Relaxed structures: I4/mmm Nd2O2Te(103) on I4/mmm Sm2O2Te(103)

1 cell of Nd2O2Te(103) on 1 of Sm2O2Te(103), with [010] along [010]; the film is strained by −1.3% and −1.4% in the plane and +1.7% along its normal. The learned potential PET-MAD placed the film on the substrate, for up to three pairs of terminations. DFT then relaxed up to 6 Å on each side of the interface, with the rest of the substrate held and the rest of the film rigid, and the same atoms of each slab alone.

The interface (14 Nd, 28 O, 14 Sm and 14 Te atoms), relaxed in r2SCAN+rVV10:
70
Lattice="3.9914 0 0 -1.9957 8.7185 0 0 0 53.76" pbc="T T F"
O 1.997 3.947 7.155
Te 1.985 7.798 7.759
Sm 1.995 1.825 7.876
Sm -0.002 4.696 7.851
O 0 2.618 8.519
O 1.996 1.351 9.986
Sm -0.003 7.877 10.508
Te 2.002 5.001 10.553
Sm -0.002 2.073 10.711
O 1.996 8.667 11.302
O 0 7.29 12.653
Sm 0 5.093 13.324
Te 1.996 2.245 13.379
Sm 1.996 8.116 13.434
O 1.996 5.919 14.104
O 0 4.549 15.555
Sm 0 2.352 16.225
Sm 1.996 5.375 16.335
Te 0 8.223 16.28
O 1.996 3.178 17.006
O 0 1.808 18.456
Sm 1.996 8.33 19.127
Sm 1.996 2.634 19.237
Te 0 5.482 19.182
O 1.996 0.437 19.907
O 1.995 7.786 21.352
Sm 1.996 5.588 22.003
Te 0 2.737 22.069
Sm 0 8.61 22.131
O 0.001 6.41 22.783
O 1.996 5.049 24.235
Sm 1.997 2.849 24.899
Sm 0 5.871 25.006
Te 1.996 8.709 24.959
O 0.001 3.68 25.665
O 1.996 2.306 27.125
Nd 1.997 0.069 27.814
Nd 0.001 3.169 27.945
Te 1.997 5.971 27.897
O 0.001 0.943 28.624
O 0.001 8.273 30.102
Nd 0.002 6.045 30.84
Nd 0.001 0.44 30.886
Te 1.997 3.237 30.872
O 1.998 6.946 31.62
O 0.002 5.552 33.122
Nd 0.001 3.25 33.849
Te 1.997 0.524 33.863
Nd 1.998 6.519 33.881
O 1.996 4.213 34.611
O 0.002 2.815 36.114
Nd 0.001 0.512 36.84
Nd 1.998 3.782 36.872
Te 0.002 6.505 36.854
O 1.996 1.475 37.603
O 0.002 0.077 39.105
Te 0.002 3.768 39.845
Nd 1.996 6.493 39.831
Nd 1.998 1.044 39.864
O 0 7.456 40.594
O 1.996 6.083 42.141
Nd 1.994 3.841 42.824
Te 0 1.075 42.937
Nd -0.001 7.031 42.966
O 0 4.743 43.662
O 1.995 3.412 45.178
Nd -0.002 4.354 45.948
Nd 1.989 1.202 45.963
Te 1.992 7.078 45.953
O -0.001 2.106 46.701

The slab of I4/mmm Sm2O2Te(103) alone (14 O, 14 Sm and 7 Te atoms), relaxed in r2SCAN+rVV10:
35
Lattice="3.9914 0 0 -1.9957 8.7185 0 0 0 32" pbc="T T F"
O 1.997 3.947 6.874
Te 1.985 7.798 7.478
Sm 1.995 1.825 7.595
Sm -0.002 4.696 7.569
O 0 2.618 8.238
O 1.996 1.351 9.705
Sm -0.003 7.877 10.227
Te 2.002 5.001 10.271
Sm -0.002 2.073 10.43
O 1.996 8.667 11.021
O 0 7.29 12.372
Sm 0 5.093 13.042
Te 1.996 2.245 13.097
Sm 1.996 8.116 13.152
O 1.996 5.919 13.823
O 0 4.549 15.274
Sm 0 2.352 15.944
Te 0 8.223 15.999
Sm 1.996 5.375 16.054
O 1.996 3.178 16.724
O 0 1.808 18.175
Sm 1.996 8.33 18.845
Te 0 5.482 18.9
Sm 1.996 2.634 18.956
O 1.996 0.437 19.626
O 1.996 7.775 21.06
Sm 1.996 5.581 21.678
Te 0 2.736 21.831
Sm 0 8.611 21.88
O 0.001 6.378 22.457
O 1.996 5.069 23.937
Sm 0.001 5.928 24.639
Sm 1.997 2.932 24.666
Te 1.996 8.671 24.711
O 0.002 3.756 25.396

The strained slab of I4/mmm Nd2O2Te(103) alone (14 Nd, 14 O and 7 Te atoms), relaxed in r2SCAN+rVV10:
35
Lattice="3.9914 0 0 -1.9957 8.7185 0 0 0 33.6" pbc="T T F"
O 1.996 2.29 7.057
Nd 0 3.165 7.809
Te 1.996 6.055 7.829
Nd 1.996 0.081 7.852
O 0.001 0.986 8.578
O 0 8.379 10.09
Te 1.997 3.307 10.767
Nd 0.001 6.112 10.758
Nd 0.001 0.526 10.878
O 1.997 7.027 11.569
O 0.001 5.627 13.066
Te 1.997 0.598 13.806
Nd 0 3.324 13.792
Nd 1.997 6.594 13.824
O 1.996 4.287 14.555
O 0.001 2.889 16.057
Nd 0 0.586 16.783
Nd 1.997 3.856 16.816
Te 0.001 6.579 16.797
O 1.996 1.549 17.546
O 0.001 0.151 19.048
Nd 1.997 1.119 19.807
Te 0.001 3.842 19.789
Nd 1.996 6.567 19.774
O 0 7.53 20.537
O 1.996 6.157 22.084
Nd 1.994 3.916 22.767
Te 0 1.149 22.881
Nd -0.001 7.105 22.909
O -0.001 4.818 23.605
O 1.995 3.486 25.121
Nd 1.989 1.276 25.907
Nd -0.002 4.428 25.891
Te 1.992 7.153 25.896
O -0.002 2.18 26.644
